Relaxed structures: Fm-3m NbC(100) on I4/mmm Y2BiO2(103)

10 cells of NbC(100) on 3 of Y2BiO2(103), with [010] along [3-1-1]; the film is strained by +2.0% and +0.2% in the plane and −0.1% along its normal. The learned potential PET-MAD placed the film on the substrate, for up to three pairs of terminations. DFT then relaxed up to 6 Å on each side of the interface, with the rest of the substrate held and the rest of the film rigid, and the same atoms of each slab alone.

The interface (12 Bi, 60 C, 60 Nb, 24 O and 24 Y atoms), relaxed in r2SCAN+rVV10:
180
Lattice="1.9276 8.8509 0 -11.5655 0 0 0 0 38.4" pbc="T T F"
O -7.711 3.675 7.463
O -3.855 3.675 7.463
O 0 3.675 7.463
Y -9.641 4.497 8.154
Y -5.785 4.497 8.154
Y -1.93 4.497 8.154
Y -7.713 1.634 8.333
Y -3.857 1.634 8.333
Y -0.002 1.634 8.333
Bi -7.725 7.44 8.271
Bi -3.87 7.44 8.271
Bi -0.015 7.44 8.271
O -9.64 2.465 8.971
O -5.785 2.465 8.971
O -1.929 2.465 8.971
O -7.711 1.284 10.472
O -3.856 1.284 10.472
O -0.001 1.284 10.472
Y -9.641 2.106 11.208
Y -5.786 2.106 11.208
Y -1.93 2.106 11.208
Bi -7.71 5.031 11.159
Bi -3.854 5.031 11.159
Bi 0.001 5.031 11.159
Y -9.641 8.012 11.17
Y -5.785 8.012 11.17
Y -1.93 8.012 11.17
O -9.64 0.008 11.894
O -5.785 0.008 11.894
O -1.929 0.008 11.894
O -5.792 7.495 13.342
O -1.933 7.53 13.336
O -9.636 7.579 13.394
Bi -7.743 2.535 14.13
Bi -3.938 2.484 14.093
Bi 0.133 2.525 14.132
Y -1.919 5.443 14.081
Y -3.867 8.315 14.067
Y -7.676 8.376 14.072
Y -0.035 8.425 14.062
Y -5.799 5.411 14.176
Y -9.64 5.525 14.226
O -3.872 6.2 14.821
O -7.687 6.296 14.921
O -0.021 6.366 14.863
O -1.927 4.925 16.217
O -5.749 4.915 16.432
O -9.683 5.217 16.468
Bi -11.316 0.173 17.018
Y -1.801 2.803 16.971
Y -3.764 5.637 17.016
Bi -2.328 8.691 17.031
Bi -5.716 8.836 16.997
Y -7.631 5.845 17.139
Y -0.128 6.074 17.063
Y -5.795 2.817 17.203
Y -9.786 3.167 17.211
O -3.718 3.301 17.705
O -7.779 3.666 17.779
O -0.201 4.016 17.799
C -0.217 6.663 19.733
C -1.247 2.222 19.808
C -5.673 3.132 19.829
C -2.973 4.966 19.799
C -7.379 5.819 19.786
C -3.896 0.496 19.898
C -8.387 1.362 19.888
Nb -3.483 2.784 19.91
Nb -7.875 3.589 19.916
C -10.036 3.972 19.868
Nb -0.653 4.372 19.908
C -4.667 7.543 19.889
C -9.116 8.436 19.895
Nb -1.754 0.072 19.999
Nb -6.153 0.859 19.992
Nb -10.564 1.665 20.047
Nb -9.585 6.308 20.026
Nb -2.442 7.112 19.977
Nb -6.871 8.004 20.02
Nb -5.189 5.411 20.076
C -1.713 0.043 22.08
Nb -3.957 0.544 22.124
C -6.131 0.918 22.103
Nb -8.289 1.406 22.139
C -10.57 1.787 22.123
Nb -1.279 2.324 22.105
C -3.449 2.712 22.083
Nb -5.641 3.063 22.101
C -7.868 3.578 22.115
Nb -10.117 4.026 22.102
C -0.714 4.447 22.09
Nb -2.865 4.866 22.1
C -5.161 5.364 22.103
Nb -7.428 5.74 22.132
C -9.609 6.235 22.085
Nb -0.266 6.594 22.093
C -2.462 7.117 22.091
C -6.892 7.993 22.111
Nb -4.686 7.621 22.152
Nb -9.086 8.42 22.166
Nb -1.696 0.033 24.313
C -3.904 0.478 24.35
Nb -6.137 0.915 24.318
Nb -10.571 1.783 24.32
C -1.217 2.242 24.345
Nb -3.443 2.708 24.294
Nb -7.857 3.581 24.333
Nb -0.727 4.46 24.302
C -2.957 4.911 24.339
Nb -5.174 5.362 24.317
Nb -9.6 6.247 24.304
C -0.248 6.672 24.337
Nb -2.45 7.109 24.307
Nb -6.917 8.002 24.307
C -8.354 1.367 24.363
C -5.657 3.142 24.351
C -10.078 4.011 24.354
C -7.386 5.785 24.359
C -4.681 7.554 24.361
C -9.126 8.442 24.364
C -1.698 0.035 26.573
Nb -3.915 0.478 26.573
C -6.131 0.92 26.573
Nb -8.348 1.363 26.573
C -10.565 1.805 26.573
Nb -1.216 2.248 26.573
C -3.433 2.691 26.573
Nb -5.65 3.133 26.573
C -7.866 3.576 26.573
Nb -10.083 4.018 26.573
C -0.734 4.461 26.573
Nb -2.951 4.903 26.573
C -5.168 5.346 26.573
Nb -7.384 5.788 26.573
C -9.601 6.231 26.573
Nb -0.252 6.673 26.573
C -2.469 7.116 26.573
Nb -4.686 7.559 26.573
C -6.903 8.001 26.573
Nb -9.119 8.444 26.573
Nb -1.698 0.036 28.763
C -3.914 0.478 28.823
Nb -6.131 0.921 28.763
C -8.348 1.363 28.823
Nb -10.565 1.806 28.763
C -1.216 2.248 28.823
Nb -3.433 2.691 28.763
C -5.649 3.133 28.823
Nb -7.866 3.576 28.763
C -10.083 4.019 28.823
Nb -0.734 4.461 28.763
C -2.951 4.904 28.823
Nb -5.168 5.346 28.763
C -7.384 5.789 28.823
Nb -9.601 6.231 28.763
C -0.252 6.674 28.823
Nb -2.469 7.117 28.763
C -4.685 7.559 28.823
Nb -6.903 8.002 28.763
C -9.119 8.444 28.823
Nb -3.914 0.481 30.878
Nb -8.348 1.366 30.878
Nb -1.216 2.251 30.878
Nb -5.649 3.136 30.878
Nb -10.082 4.021 30.878
Nb -2.95 4.906 30.878
Nb -7.384 5.791 30.878
Nb -0.252 6.676 30.878
Nb -4.685 7.562 30.878
Nb -9.119 8.447 30.878
C -1.696 0.035 31.086
C -6.13 0.92 31.086
C -10.563 1.805 31.086
C -3.431 2.69 31.086
C -7.865 3.575 31.086
C -0.733 4.46 31.086
C -5.166 5.346 31.086
C -9.599 6.231 31.086
C -2.467 7.116 31.086
C -6.901 8.001 31.086

The strained slab of Fm-3m NbC(100) alone (60 C and 60 Nb atoms), relaxed in r2SCAN+rVV10:
120
Lattice="1.9276 8.8509 0 -11.5655 0 0 0 0 25.6" pbc="T T F"
C -3.941 0.453 7.201
C -8.375 1.338 7.201
C -1.243 2.223 7.201
C -5.676 3.108 7.201
C -10.11 3.993 7.201
C -2.977 4.878 7.201
C -7.411 5.764 7.201
C -0.279 6.649 7.201
C -4.713 7.534 7.201
C -9.146 8.419 7.201
Nb -1.725 0.012 7.366
Nb -6.159 0.897 7.366
Nb -10.591 1.781 7.366
Nb -3.46 2.666 7.366
Nb -7.893 3.552 7.365
Nb -0.762 4.436 7.366
Nb -5.194 5.322 7.366
Nb -9.629 6.207 7.366
Nb -2.496 7.092 7.366
Nb -6.929 7.976 7.366
C -1.725 0.011 9.43
C -6.158 0.896 9.43
C -10.592 1.781 9.43
C -3.459 2.666 9.43
C -7.893 3.552 9.43
C -0.761 4.436 9.43
C -5.194 5.321 9.43
C -9.628 6.207 9.43
C -2.496 7.092 9.43
C -6.929 7.977 9.43
Nb -3.941 0.452 9.49
Nb -8.376 1.34 9.49
Nb -1.241 2.222 9.49
Nb -5.677 3.11 9.49
Nb -10.109 3.993 9.489
Nb -2.979 4.88 9.49
Nb -7.411 5.762 9.49
Nb -0.28 6.65 9.49
Nb -4.711 7.533 9.489
Nb -9.147 8.421 9.49
Nb -1.721 0.012 11.662
C -3.941 0.453 11.707
Nb -6.156 0.892 11.662
C -8.375 1.336 11.708
Nb -10.592 1.778 11.662
C -1.243 2.223 11.708
Nb -3.463 2.668 11.662
C -5.676 3.109 11.707
Nb -7.893 3.555 11.663
C -10.109 3.995 11.707
Nb -0.758 4.436 11.662
C -2.977 4.878 11.707
Nb -5.191 5.319 11.662
C -7.411 5.762 11.708
Nb -9.629 6.204 11.662
C -0.279 6.648 11.707
Nb -2.498 7.094 11.662
C -4.713 7.535 11.707
Nb -6.929 7.981 11.663
C -9.145 8.42 11.707
C -1.725 0.011 13.923
Nb -3.941 0.453 13.923
C -6.158 0.896 13.923
Nb -8.375 1.339 13.923
C -10.592 1.781 13.923
Nb -1.243 2.224 13.923
C -3.46 2.666 13.923
Nb -5.676 3.109 13.923
C -7.893 3.551 13.923
Nb -10.11 3.994 13.923
C -0.761 4.436 13.923
Nb -2.978 4.879 13.923
C -5.194 5.321 13.923
Nb -7.411 5.764 13.923
C -9.628 6.207 13.923
Nb -0.279 6.649 13.923
C -2.496 7.092 13.923
Nb -4.712 7.534 13.923
C -6.929 7.977 13.923
Nb -9.146 8.419 13.923
Nb -1.725 0.011 16.113
Nb -6.158 0.896 16.113
Nb -10.592 1.782 16.113
Nb -3.459 2.667 16.113
Nb -7.893 3.552 16.113
Nb -0.761 4.437 16.113
Nb -5.194 5.322 16.113
Nb -9.628 6.207 16.113
Nb -2.496 7.092 16.113
Nb -6.929 7.977 16.113
C -3.941 0.454 16.173
C -8.375 1.339 16.173
C -1.242 2.224 16.173
C -5.676 3.109 16.173
C -10.109 3.994 16.173
C -2.977 4.879 16.173
C -7.411 5.764 16.173
C -0.279 6.649 16.173
C -4.712 7.535 16.173
C -9.146 8.42 16.173
Nb -3.941 0.456 18.227
Nb -8.374 1.341 18.227
Nb -1.242 2.227 18.227
Nb -5.676 3.112 18.227
Nb -10.109 3.997 18.227
Nb -2.977 4.882 18.227
Nb -7.41 5.767 18.227
Nb -0.278 6.652 18.227
Nb -4.712 7.537 18.227
Nb -9.145 8.422 18.227
C -1.723 0.011 18.436
C -6.156 0.896 18.436
C -10.59 1.781 18.436
C -3.458 2.666 18.436
C -7.891 3.551 18.436
C -0.759 4.436 18.436
C -5.192 5.321 18.436
C -9.626 6.206 18.436
C -2.494 7.091 18.436
C -6.927 7.977 18.436
